Relaxed structures from a DFT study of the etch step CF4(g) → CF3 (on 1 Ni and 1 O) + F (on 1 Ni) (CF4 breaking its C-F bond) on bare NiO(100)

They can include metastable forms and reference structures, such as a clean host or a free molecule. Learned potentials proposed many of the starting structures, and made any amorphous part.

A slab (48 Ni and 48 O atoms), relaxed in r2SCAN+rVV10 with the first 32 atoms held:
96
Lattice="11.7369 0 0 0 11.7369 0 0 0 22.5" pbc="T T F"
O 1.479 1.464 6
O 4.413 1.464 6
O 7.348 1.464 6
O 10.282 1.464 6
Ni 0.016 2.931 6.016
Ni 2.951 2.931 6.016
Ni 5.885 2.931 6.016
Ni 8.819 2.931 6.016
O 1.479 4.398 6
O 4.413 4.398 6
O 7.348 4.398 6
O 10.282 4.398 6
Ni 0.016 5.865 6.016
Ni 2.951 5.865 6.016
Ni 5.885 5.865 6.016
Ni 8.819 5.865 6.016
O 1.479 7.332 6
O 4.413 7.332 6
O 7.348 7.332 6
O 10.282 7.332 6
Ni 0.016 8.799 6.016
Ni 2.951 8.799 6.016
Ni 5.885 8.799 6.016
Ni 8.819 8.799 6.016
O 1.479 10.266 6
O 4.413 10.266 6
O 7.348 10.266 6
O 10.282 10.266 6
Ni 0.016 11.733 6.016
Ni 2.951 11.733 6.016
Ni 5.885 11.733 6.016
Ni 8.819 11.733 6.016
Ni 1.464 1.464 8.059
Ni 4.398 1.464 8.059
Ni 7.331 1.464 8.059
Ni 10.267 1.462 8.058
O 2.931 2.931 8.058
O 5.864 2.932 8.058
O 8.801 2.929 8.059
O 11.733 2.93 8.059
Ni 1.463 4.398 8.059
Ni 4.398 4.398 8.059
Ni 7.333 4.397 8.059
Ni 10.267 4.398 8.059
O 2.931 5.864 8.058
O 5.865 5.865 8.059
O 8.8 5.864 8.058
O 11.733 5.867 8.058
Ni 1.464 7.332 8.059
Ni 4.398 7.331 8.059
Ni 7.332 7.331 8.059
Ni 10.266 7.332 8.059
O 2.931 8.798 8.058
O 5.865 8.798 8.058
O 8.798 8.799 8.058
O 11.733 8.799 8.058
Ni 1.465 10.266 8.059
Ni 4.397 10.266 8.059
Ni 7.332 10.266 8.059
Ni 10.266 10.266 8.059
O 2.932 11.734 8.058
O 5.864 11.732 8.058
O 8.799 11.734 8.059
O 11.734 11.732 8.058
O 1.45 1.464 10.118
O 4.383 1.464 10.117
O 7.318 1.462 10.117
O 10.251 1.463 10.116
Ni 2.912 2.931 10.102
Ni 5.846 2.93 10.102
Ni 8.78 2.93 10.102
Ni 11.715 2.931 10.102
O 1.448 4.399 10.119
O 4.382 4.397 10.117
O 7.317 4.397 10.118
O 10.253 4.397 10.117
Ni 2.911 5.866 10.101
Ni 5.846 5.864 10.103
Ni 8.779 5.864 10.101
Ni 11.714 5.865 10.101
O 1.449 7.335 10.119
O 4.385 7.331 10.117
O 7.316 7.333 10.118
O 10.25 7.33 10.117
Ni 2.911 8.799 10.102
Ni 5.845 8.8 10.102
Ni 8.779 8.798 10.102
Ni 11.713 8.799 10.102
O 1.446 10.266 10.118
O 4.38 10.266 10.118
O 7.316 10.266 10.119
O 10.25 10.265 10.117
Ni 2.911 11.733 10.102
Ni 5.845 11.733 10.101
Ni 8.78 11.732 10.102
Ni 11.714 11.733 10.102

A slab (1 C, 4 F, 48 Ni and 48 O atoms), relaxed in r2SCAN+rVV10 with the first 32 atoms held:
101
Lattice="11.7369 0 0 0 11.7369 0 0 0 22.5" pbc="T T F"
O 1.479 1.464 6
O 4.413 1.464 6
O 7.348 1.464 6
O 10.282 1.464 6
Ni 0.016 2.931 6.016
Ni 2.951 2.931 6.016
Ni 5.885 2.931 6.016
Ni 8.819 2.931 6.016
O 1.479 4.398 6
O 4.413 4.398 6
O 7.348 4.398 6
O 10.282 4.398 6
Ni 0.016 5.865 6.016
Ni 2.951 5.865 6.016
Ni 5.885 5.865 6.016
Ni 8.819 5.865 6.016
O 1.479 7.332 6
O 4.413 7.332 6
O 7.348 7.332 6
O 10.282 7.332 6
Ni 0.016 8.799 6.016
Ni 2.951 8.799 6.016
Ni 5.885 8.799 6.016
Ni 8.819 8.799 6.016
O 1.479 10.266 6
O 4.413 10.266 6
O 7.348 10.266 6
O 10.282 10.266 6
Ni 0.016 11.733 6.016
Ni 2.951 11.733 6.016
Ni 5.885 11.733 6.016
Ni 8.819 11.733 6.016
Ni 1.465 1.463 8.057
Ni 4.4 1.464 8.059
Ni 7.334 1.464 8.059
Ni 10.268 1.463 8.059
O 2.933 2.932 8.058
O 5.867 2.932 8.058
O 8.801 2.93 8.059
O 11.734 2.932 8.058
Ni 1.465 4.398 8.059
Ni 4.4 4.398 8.059
Ni 7.334 4.398 8.059
Ni 10.268 4.398 8.059
O 2.932 5.865 8.058
O 5.867 5.865 8.059
O 8.801 5.865 8.059
O 11.735 5.865 8.058
Ni 1.465 7.332 8.059
Ni 4.4 7.332 8.059
Ni 7.334 7.332 8.059
Ni 10.268 7.332 8.059
O 2.933 8.798 8.058
O 5.867 8.799 8.058
O 8.8 8.799 8.058
O 11.734 8.798 8.057
Ni 1.466 10.266 8.058
Ni 4.4 10.266 8.059
Ni 7.334 10.266 8.059
Ni 10.268 10.266 8.059
O 2.934 11.733 8.06
O 5.867 11.733 8.059
O 8.8 11.734 8.059
O 11.733 11.732 8.058
O 1.451 1.468 10.109
O 4.388 1.466 10.119
O 7.321 1.463 10.119
O 10.253 1.465 10.119
Ni 2.915 2.933 10.1
Ni 5.849 2.93 10.101
Ni 8.783 2.93 10.101
Ni 11.717 2.932 10.099
O 1.451 4.399 10.119
O 4.385 4.398 10.119
O 7.32 4.398 10.119
O 10.255 4.398 10.119
Ni 2.915 5.866 10.101
Ni 5.849 5.865 10.101
Ni 8.782 5.865 10.101
Ni 11.717 5.865 10.101
O 1.452 7.333 10.119
O 4.387 7.331 10.119
O 7.319 7.333 10.119
O 10.253 7.331 10.119
Ni 2.914 8.799 10.1
Ni 5.849 8.799 10.101
Ni 8.783 8.799 10.101
Ni 11.716 8.799 10.1
O 1.449 10.261 10.113
O 4.386 10.264 10.119
O 7.319 10.267 10.119
O 10.252 10.265 10.119
Ni 2.916 11.732 10.106
Ni 5.849 11.733 10.101
Ni 8.783 11.733 10.101
Ni 11.718 11.733 10.103
F 2.642 0.091 12.621
F 0.473 0.208 12.726
F 1.674 1.98 13.064
C 1.609 0.674 13.231
F 1.659 0.386 14.519
